Relaxed structures: Im-3m Nb(110) on Pmn21 WTe2(001)

9 cells of Nb(110) on 3 of WTe2(001), with [3-31] along [110]; the film is strained by +0.3% and −4.9% in the plane and +3.4% along its normal. The learned potential PET-MAD placed the film on the substrate, for up to three pairs of terminations. DFT then relaxed up to 6 Å on each side of the interface, with the rest of the substrate held and the rest of the film rigid, and the same atoms of each slab alone.

The interface (Nb45Te24W12), relaxed in r2SCAN+rVV10:
81
Lattice="3.4966 6.2794 0 -6.9933 6.2794 0 0 0 38.4" pbc="T T F"
Te -1.74 1.878 7.643
Te -5.237 8.157 7.643
Te -1.74 8.157 7.643
Te -3.493 4.989 8.25
Te 0.004 4.989 8.25
Te -3.493 11.268 8.25
W 0.007 2.506 9.618
W -3.49 8.785 9.618
W 0.007 8.785 9.618
W -5.247 6.552 9.829
W -1.75 6.552 9.829
W 1.747 6.552 9.829
Te -1.752 4.063 11.185
Te 1.744 4.063 11.185
Te -1.753 10.343 11.185
Te 0 0.895 11.806
Te -3.497 7.175 11.806
Te 0 7.175 11.806
Te -3.489 9.81 14.801
Te -3.485 3.43 14.856
Te -0.015 3.404 14.896
Te -1.798 6.625 15.396
Te -5.193 6.678 15.436
Te 1.74 6.566 15.52
W -1.795 9.12 16.784
W -5.157 9.16 16.819
W -1.794 2.786 16.86
W -3.485 5.062 17.02
W -0.191 5.076 16.986
W -3.338 11.399 16.98
Te -0.092 7.526 18.404
Te -3.473 7.553 18.394
Te 0.089 1.323 18.577
Te 1.736 4.59 18.844
Te -1.782 4.36 19.024
Te -1.735 10.692 19.014
Nb -1.225 2.229 21.197
Nb 1.49 2.872 21.234
Nb -5.884 6.411 21.279
Nb -3.163 7.16 21.265
Nb -0.41 7.818 21.273
Nb -3.514 4.356 21.384
Nb 1.905 5.728 21.396
Nb -0.763 5.103 21.483
Nb -2.807 9.83 21.508
Nb -0.047 1.194 23.679
Nb -2.368 3.299 23.718
Nb 0.351 3.973 23.724
Nb -4.707 5.365 23.724
Nb -1.964 6.087 23.745
Nb 0.763 6.806 23.719
Nb -4.361 8.141 23.695
Nb -1.61 8.849 23.747
Nb -3.934 10.947 23.736
Nb -1.213 2.237 26.121
Nb 1.506 2.935 26.121
Nb -3.544 4.33 26.121
Nb -0.825 5.028 26.121
Nb 1.895 5.726 26.121
Nb -5.875 6.423 26.121
Nb -3.156 7.121 26.121
Nb -0.436 7.819 26.121
Nb -2.767 9.912 26.121
Nb -0.049 1.194 28.526
Nb -2.38 3.287 28.526
Nb 0.339 3.985 28.526
Nb -4.712 5.38 28.526
Nb -1.992 6.078 28.526
Nb 0.728 6.775 28.526
Nb -4.323 8.171 28.526
Nb -1.603 8.869 28.526
Nb -3.934 10.962 28.526
Nb -1.218 2.242 30.825
Nb 1.502 2.94 30.825
Nb -3.549 4.335 30.825
Nb -0.829 5.033 30.825
Nb 1.89 5.731 30.825
Nb -5.88 6.428 30.825
Nb -3.16 7.126 30.825
Nb -0.441 7.824 30.825
Nb -2.772 9.917 30.825

The strained slab of Im-3m Nb(110) alone (Nb45), relaxed in r2SCAN+rVV10:
45
Lattice="3.4966 6.2794 0 -6.9933 6.2794 0 0 0 22.4" pbc="T T F"
Nb -1.21 2.189 6.502
Nb 1.511 2.888 6.502
Nb -3.541 4.282 6.502
Nb -0.823 4.98 6.502
Nb 1.9 5.681 6.502
Nb -5.872 6.376 6.5
Nb -3.151 7.073 6.501
Nb -0.434 7.769 6.501
Nb -2.763 9.865 6.501
Nb -0.04 1.14 8.798
Nb -2.372 3.231 8.798
Nb 0.349 3.931 8.798
Nb -4.702 5.325 8.798
Nb -1.983 6.022 8.798
Nb 0.737 6.721 8.798
Nb -4.312 8.116 8.798
Nb -1.594 8.813 8.798
Nb -3.924 10.908 8.798
Nb -1.202 2.182 11.196
Nb 1.517 2.879 11.196
Nb -3.533 4.275 11.196
Nb -0.814 4.972 11.196
Nb 1.906 5.67 11.196
Nb -5.864 6.368 11.196
Nb -3.145 7.065 11.196
Nb -0.425 7.763 11.196
Nb -2.756 9.856 11.196
Nb -0.038 1.138 13.601
Nb -2.369 3.231 13.601
Nb 0.35 3.929 13.601
Nb -4.701 5.324 13.601
Nb -1.981 6.022 13.601
Nb 0.739 6.72 13.601
Nb -4.312 8.115 13.601
Nb -1.592 8.813 13.601
Nb -3.923 10.906 13.601
Nb -1.207 2.186 15.9
Nb 1.513 2.884 15.9
Nb -3.538 4.28 15.9
Nb -0.818 4.977 15.9
Nb 1.901 5.675 15.9
Nb -5.869 6.373 15.9
Nb -3.15 7.07 15.9
Nb -0.43 7.768 15.9
Nb -2.761 9.861 15.9
